Relaxed structures from a DFT study of these cases:
- the Cl-H pair (Cl on Cu's site and interstitial H) in Cu (Fm-3m); 108-site supercell
- Cl on Cu's site in Cu (Fm-3m); 108-site supercell
- interstitial H in Cu (Fm-3m); 108-site supercell

They can include metastable forms, forms that only their symmetry keeps from distorting, and reference structures, such as a clean host or a free molecule. Many lattices were held, and may come from another functional. Learned potentials proposed many of the starting structures, and made any amorphous part.

A supercell with Cl in place of Cu and interstitial H (1 Cl, 107 Cu and 1 H atoms), relaxed in r2SCAN:
109
Lattice="0 0 10.7158 10.7158 0 0 0 10.7158 0" pbc="T T T"
Cu 0.02 0 0.012
Cu 3.552 0 0.012
Cu 1.786 1.797 0.008
Cu 5.298 1.846 0.011
Cu 8.99 1.846 0.011
Cu 0.022 3.594 0.003
Cu 3.55 3.594 0.003
Cu 7.144 3.592 0.012
Cu 1.786 5.358 0.003
Cu 5.347 5.358 0.008
Cu 8.941 5.358 0.008
Cu 0.022 7.122 0.003
Cu 3.55 7.122 0.003
Cu 7.144 7.124 0.012
Cu 1.786 8.919 0.008
Cu 5.298 8.87 0.011
Cu 8.99 8.87 0.011
Cu 1.786 0 1.803
Cu 5.304 0 1.847
Cu 8.984 0 1.847
Cu 0.005 1.79 1.799
Cu 3.567 1.79 1.799
Cu 7.144 1.84 1.847
Cu 1.786 3.576 1.792
Cu 5.354 3.577 1.799
Cu 8.934 3.577 1.799
Cu 0.004 5.358 1.792
Cu 3.567 5.358 1.792
Cu 7.144 5.358 1.803
Cu 1.786 7.139 1.792
Cu 5.354 7.139 1.799
Cu 8.934 7.139 1.799
Cu 0.005 8.926 1.799
Cu 3.567 8.926 1.799
Cu 7.144 8.876 1.847
H 7.144 0 1.973
Cu 0.022 0 3.601
Cu 3.55 0 3.601
Cu 7.144 0 3.646
Cu 1.786 1.796 3.571
Cu 5.334 1.81 3.603
Cu 8.954 1.81 3.603
Cu 0.011 3.583 3.57
Cu 3.56 3.583 3.57
Cu 7.144 3.593 3.601
Cu 1.786 5.358 3.57
Cu 5.348 5.358 3.571
Cu 8.939 5.358 3.571
Cu 0.011 7.132 3.57
Cu 3.56 7.132 3.57
Cu 7.144 7.122 3.601
Cu 1.786 8.92 3.571
Cu 5.334 8.906 3.603
Cu 8.954 8.906 3.603
Cu 1.786 0 5.356
Cu 5.335 0 5.364
Cu 8.953 0 5.364
Cu 0.019 1.803 5.354
Cu 3.553 1.803 5.354
Cu 7.144 1.809 5.364
Cu 1.786 3.584 5.351
Cu 5.341 3.591 5.354
Cu 8.946 3.591 5.354
Cu 0.012 5.358 5.351
Cu 3.56 5.358 5.351
Cu 7.144 5.358 5.356
Cu 1.786 7.132 5.351
Cu 5.341 7.125 5.354
Cu 8.946 7.125 5.354
Cu 0.019 8.913 5.354
Cu 3.553 8.913 5.354
Cu 7.144 8.907 5.364
Cu 0.035 0 7.115
Cu 3.537 0 7.115
Cu 7.144 0 7.082
Cu 1.786 1.802 7.135
Cu 5.337 1.807 7.119
Cu 8.951 1.807 7.119
Cu 0.012 3.584 7.135
Cu 3.56 3.584 7.135
Cu 7.144 3.607 7.115
Cu 1.786 5.358 7.134
Cu 5.342 5.358 7.135
Cu 8.946 5.358 7.135
Cu 0.012 7.132 7.135
Cu 3.56 7.132 7.135
Cu 7.144 7.109 7.115
Cu 1.786 8.914 7.135
Cu 5.337 8.909 7.119
Cu 8.951 8.909 7.119
Cu 5.237 0 8.835
Cu 9.051 0 8.835
Cu 7.144 1.907 8.835
Cu 7.144 8.809 8.835
Cu 1.786 0 8.924
Cu 0.022 1.806 8.925
Cu 3.55 1.806 8.925
Cu 1.786 3.583 8.925
Cu 5.338 3.594 8.925
Cu 8.95 3.594 8.925
Cu 0.011 5.358 8.925
Cu 3.561 5.358 8.925
Cu 7.144 5.358 8.924
Cu 1.786 7.133 8.925
Cu 5.338 7.122 8.925
Cu 8.95 7.122 8.925
Cu 0.022 8.91 8.925
Cu 3.55 8.91 8.925
Cl 7.144 0 10.224

A supercell with Cl in place of Cu and interstitial H (1 Cl, 107 Cu and 1 H atoms), relaxed in r2SCAN:
109
Lattice="0 0 10.7158 10.7158 0 0 0 10.7158 0" pbc="T T T"
Cu 3.546 0 0
Cu 5.286 1.858 0.004
Cu 9.001 1.85 0
Cu 7.144 3.597 0
Cu 5.294 8.859 0
H 8.867 8.993 1.723
Cu 1.787 0.004 1.797
Cu 0.023 1.801 1.798
Cu 3.556 1.796 1.796
Cu 1.787 3.58 1.795
Cu 5.348 3.588 1.796
Cu 8.939 3.584 1.796
Cu 0.011 5.356 1.796
Cu 3.564 5.357 1.795
Cu 7.139 5.357 1.797
Cu 1.787 7.133 1.796
Cu 5.342 7.121 1.798
Cu 8.935 7.101 1.791
Cu 0.043 8.924 1.791
Cu 3.559 8.92 1.796
Cu 5.294 0 1.857
Cu 9.002 0.055 1.858
Cu 7.144 1.85 1.857
Cu 7.089 8.858 1.858
Cu 0.039 0.009 3.611
Cu 3.547 0.002 3.597
Cu 7.135 0.009 3.599
Cu 1.79 1.8 3.582
Cu 5.343 1.8 3.584
Cu 8.941 1.801 3.595
Cu 0.009 3.58 3.581
Cu 3.565 3.579 3.578
Cu 7.142 3.597 3.597
Cu 1.789 5.355 3.583
Cu 5.344 5.354 3.582
Cu 8.94 5.356 3.583
Cu 0.012 7.132 3.583
Cu 3.564 7.135 3.581
Cu 7.135 7.105 3.611
Cu 1.787 8.919 3.583
Cu 5.342 8.918 3.595
Cu 8.935 8.924 3.615
Cu 1.793 0.003 5.365
Cu 5.342 0.004 5.36
Cu 8.941 0.004 5.359
Cu 0.01 1.8 5.362
Cu 3.564 1.798 5.358
Cu 7.14 1.802 5.36
Cu 1.788 3.581 5.36
Cu 5.346 3.58 5.358
Cu 8.939 3.58 5.359
Cu 0.011 5.355 5.361
Cu 3.563 5.356 5.36
Cu 7.141 5.351 5.365
Cu 1.789 7.133 5.361
Cu 5.344 7.134 5.362
Cu 8.94 7.133 5.359
Cu 0.011 8.919 5.359
Cu 3.564 8.92 5.359
Cu 7.139 8.918 5.359
Cu 0.025 0.002 7.119
Cu 3.55 0.002 7.122
Cu 7.144 0 7.118
Cu 1.786 1.798 7.136
Cu 5.346 1.797 7.13
Cu 8.939 1.796 7.128
Cu 0.006 3.579 7.137
Cu 3.565 3.579 7.136
Cu 7.142 3.594 7.122
Cu 1.788 5.356 7.135
Cu 5.346 5.358 7.136
Cu 8.939 5.357 7.135
Cu 0.009 7.135 7.136
Cu 3.565 7.137 7.137
Cu 7.142 7.119 7.119
Cu 1.787 8.92 7.135
Cu 5.348 8.92 7.128
Cu 8.939 8.92 7.131
Cu 1.788 0.004 8.914
Cu 9.001 0 8.866
Cu 0.013 1.8 8.915
Cu 3.558 1.797 8.918
Cu 7.148 1.858 8.858
Cu 1.786 3.58 8.918
Cu 5.346 3.586 8.918
Cu 8.939 3.588 8.92
Cu 0.01 5.354 8.916
Cu 3.564 5.358 8.918
Cu 7.14 5.355 8.914
Cu 1.79 7.134 8.916
Cu 5.343 7.131 8.915
Cu 8.941 7.121 8.914
Cu 0.023 8.918 8.914
Cu 3.556 8.92 8.92
Cu 7.144 8.859 8.866
Cu 5.286 10.712 8.858
Cl 7.069 0.075 10.641
Cu 0.027 0.009 10.707
Cu 1.788 1.802 10.712
Cu 0.025 3.597 10.714
Cu 3.55 3.594 10.714
Cu 1.793 5.351 10.712
Cu 5.342 5.355 10.712
Cu 8.941 5.357 10.711
Cu 0.039 7.105 10.707
Cu 3.547 7.119 10.714
Cu 7.135 7.117 10.707
Cu 1.787 8.918 10.711
Cu 9.002 8.858 10.66

A supercell with Cl in place of Cu and interstitial H (1 Cl, 107 Cu and 1 H atoms), relaxed in r2SCAN:
109
Lattice="0 0 10.7158 10.7158 0 0 0 10.7158 0" pbc="T T T"
Cu 3.544 0.002 0.039
Cu 1.77 1.811 0.008
Cu 5.308 1.864 0.008
Cu 0.017 3.599 0.004
Cu 3.545 3.597 0.006
Cu 7.152 3.589 0
Cu 1.78 5.359 -0.001
Cu 5.349 5.354 0.002
Cu 8.94 5.356 0.001
Cu 0.016 7.116 0.002
Cu 3.548 7.117 0.002
Cu 1.774 8.905 0.007
Cu 5.303 8.85 0.005
Cu 0.018 10.713 0.005
Cl 7.113 10.676 0.11
Cu 1.78 -0.001 1.8
Cu 0.008 1.797 1.8
Cu 3.557 1.803 1.796
Cu 1.779 3.583 1.799
Cu 5.352 3.586 1.803
Cu 8.94 3.582 1.798
Cu 0.001 5.358 1.798
Cu 3.563 5.355 1.797
Cu 7.146 5.354 1.799
Cu 1.783 7.132 1.797
Cu 5.35 7.123 1.799
Cu 8.937 7.128 1.795
Cu 0.008 8.914 1.798
Cu 3.559 8.914 1.794
Cu 5.285 0.004 1.867
Cu 9.001 0 1.855
Cu 7.149 1.856 1.855
Cu 7.146 8.855 1.86
Cu 3.547 0.002 3.597
Cu 7.147 0.002 3.604
Cu 1.782 1.798 3.579
Cu 5.352 1.799 3.593
Cu 8.941 1.794 3.589
Cu 0.003 3.58 3.58
Cu 3.565 3.579 3.578
Cu 7.149 3.594 3.598
Cu 1.783 5.359 3.579
Cu 5.351 5.355 3.58
Cu 8.937 5.358 3.581
Cu 0.003 7.137 3.577
Cu 3.567 7.136 3.575
Cu 7.145 7.119 3.595
Cu 1.785 8.918 3.577
Cu 5.35 8.92 3.589
Cu 8.939 8.919 3.587
Cu 0.021 10.713 3.597
Cu 1.785 7.134 5.35
Cu 1.781 0.001 5.352
Cu 5.351 0.003 5.361
Cu 8.943 -0.001 5.358
Cu 0.005 1.799 5.356
Cu 3.562 1.803 5.358
Cu 7.152 1.801 5.358
Cu 1.782 3.587 5.352
Cu 5.353 3.584 5.358
Cu 8.941 3.58 5.36
Cu 0.005 5.361 5.354
Cu 3.564 5.359 5.353
Cu 7.147 5.358 5.356
Cu 5.352 7.132 5.355
Cu 8.938 7.137 5.358
Cu 0.005 8.918 5.355
Cu 3.565 8.917 5.355
Cu 7.148 8.917 5.355
Cu 0.022 -0.001 7.114
Cu 3.548 0.003 7.087
Cu 7.153 0.002 7.123
Cu 1.775 1.807 7.129
Cu 5.36 1.812 7.12
Cu 8.944 1.796 7.132
Cu 0.003 3.585 7.135
Cu 3.563 3.583 7.132
Cu 7.151 3.6 7.119
Cu 1.782 5.361 7.13
Cu 5.35 5.356 7.137
Cu 8.939 5.359 7.138
Cu 0.002 7.136 7.134
Cu 3.565 7.135 7.129
Cu 7.146 7.116 7.117
Cu 1.779 8.912 7.126
Cu 5.357 8.909 7.119
Cu 8.941 8.919 7.13
Cu 5.363 0.004 8.847
Cu 1.739 0.001 8.918
H 3.553 0 8.945
Cu 8.991 0.001 8.869
Cu 0.008 1.799 8.92
Cu 3.564 1.829 8.922
Cu 7.152 1.848 8.867
Cu 1.777 3.583 8.919
Cu 5.357 3.585 8.922
Cu 8.94 3.584 8.921
Cu 0.003 5.359 8.919
Cu 3.562 5.357 8.917
Cu 7.147 5.356 8.919
Cu 1.779 7.135 8.916
Cu 5.355 7.127 8.918
Cu 8.935 7.13 8.92
Cu 0.008 8.916 8.918
Cu 3.564 8.891 8.919
Cu 7.147 8.867 8.858
Cu 8.994 1.844 10.714
Cu 7.148 7.118 10.713
Cu 8.995 8.866 10.712

A supercell with Cl in place of Cu and interstitial H (1 Cl, 107 Cu and 1 H atoms), relaxed in r2SCAN:
109
Lattice="0 0 10.7158 10.7158 0 0 0 10.7158 0" pbc="T T T"
Cu 1.786 1.795 0.003
Cu 9.015 1.851 -0.001
Cu 0.027 3.6 0.002
Cu 3.524 3.609 0.008
Cu 1.778 5.367 0.003
Cu 5.343 5.368 0.007
Cu 8.951 5.369 0.003
Cu 0.02 7.126 0
Cu 3.545 7.121 0.002
Cu 7.145 7.12 0.002
Cu 3.533 10.697 0
Cl 7.189 10.689 0.045
Cu 5.197 1.805 0.072
Cu 7.196 3.634 0.052
Cu 0.02 1.795 1.801
Cu 3.531 1.795 1.822
Cu 1.779 3.587 1.804
Cu 5.34 3.596 1.814
Cu 8.953 3.585 1.809
Cu 0.009 5.365 1.8
Cu 3.563 5.363 1.8
Cu 7.147 5.369 1.807
Cu 1.785 7.138 1.798
Cu 5.347 7.135 1.798
Cu 8.941 7.14 1.797
Cu 0.012 8.92 1.796
Cu 3.555 8.917 1.797
Cu 1.779 10.709 1.803
Cu 9.001 0.005 1.857
Cu 7.143 1.851 1.871
Cu 7.139 8.867 1.853
Cu 5.282 10.712 1.858
Cu 1.781 1.797 3.586
Cu 5.344 1.795 3.588
Cu 8.944 1.795 3.592
Cu 0.011 3.583 3.583
Cu 3.559 3.585 3.586
Cu 7.146 3.6 3.599
Cu 1.786 5.364 3.584
Cu 5.347 5.365 3.585
Cu 8.944 5.365 3.581
Cu 0.007 7.14 3.579
Cu 3.565 7.139 3.581
Cu 7.144 7.126 3.592
Cu 1.785 8.916 3.581
Cu 5.346 8.919 3.586
Cu 8.94 8.92 3.584
Cu 0.025 10.711 3.597
Cu 3.541 10.71 3.6
Cu 7.142 10.713 3.598
Cu 7.147 5.367 5.35
Cu 0.014 1.797 5.352
Cu 3.558 1.795 5.353
Cu 7.147 1.795 5.358
Cu 1.789 3.586 5.36
Cu 5.346 3.581 5.357
Cu 8.947 3.587 5.351
Cu 0.012 5.364 5.358
Cu 3.564 5.361 5.361
Cu 1.787 7.136 5.359
Cu 5.348 7.136 5.361
Cu 8.942 7.138 5.357
Cu 0.009 8.916 5.357
Cu 3.564 8.916 5.359
Cu 7.143 8.913 5.352
Cu 1.785 10.71 5.357
Cu 5.34 10.709 5.351
Cu 8.947 10.709 5.351
Cu 1.781 1.795 7.13
Cu 5.342 1.782 7.111
Cu 8.966 1.795 7.103
Cu 0.014 3.585 7.131
Cu 3.564 3.574 7.136
Cu 7.152 3.609 7.096
Cu 1.789 5.361 7.136
Cu 5.352 5.356 7.137
Cu 8.944 5.363 7.134
Cu 0.009 7.139 7.137
Cu 3.567 7.134 7.139
Cu 7.146 7.121 7.117
Cu 1.787 8.916 7.136
Cu 5.346 8.916 7.129
Cu 8.941 8.917 7.127
Cu 0.028 10.71 7.113
Cu 3.544 10.712 7.116
Cu 7.144 10.697 7.105
Cu 7.216 1.805 8.769
Cu 0.016 1.795 8.916
Cu 3.539 1.782 8.914
Cu 1.785 3.581 8.918
Cu 5.324 3.593 8.896
Cu 8.958 3.596 8.912
Cu 0.013 5.365 8.919
Cu 3.565 5.356 8.924
Cu 7.151 5.368 8.915
Cu 1.789 7.136 8.92
Cu 5.348 7.128 8.92
Cu 8.942 7.135 8.919
Cu 0.014 8.919 8.918
Cu 3.557 8.916 8.918
Cu 7.142 8.863 8.861
Cu 1.779 10.709 8.912
Cu 5.292 10.703 8.864
Cu 9.002 10.712 8.854
H 6.294 2.6 9.866
Cu 1.78 8.913 10.715
Cu 5.289 8.863 10.714
Cu 8.996 8.867 10.711
Cu 0.026 10.713 10.714
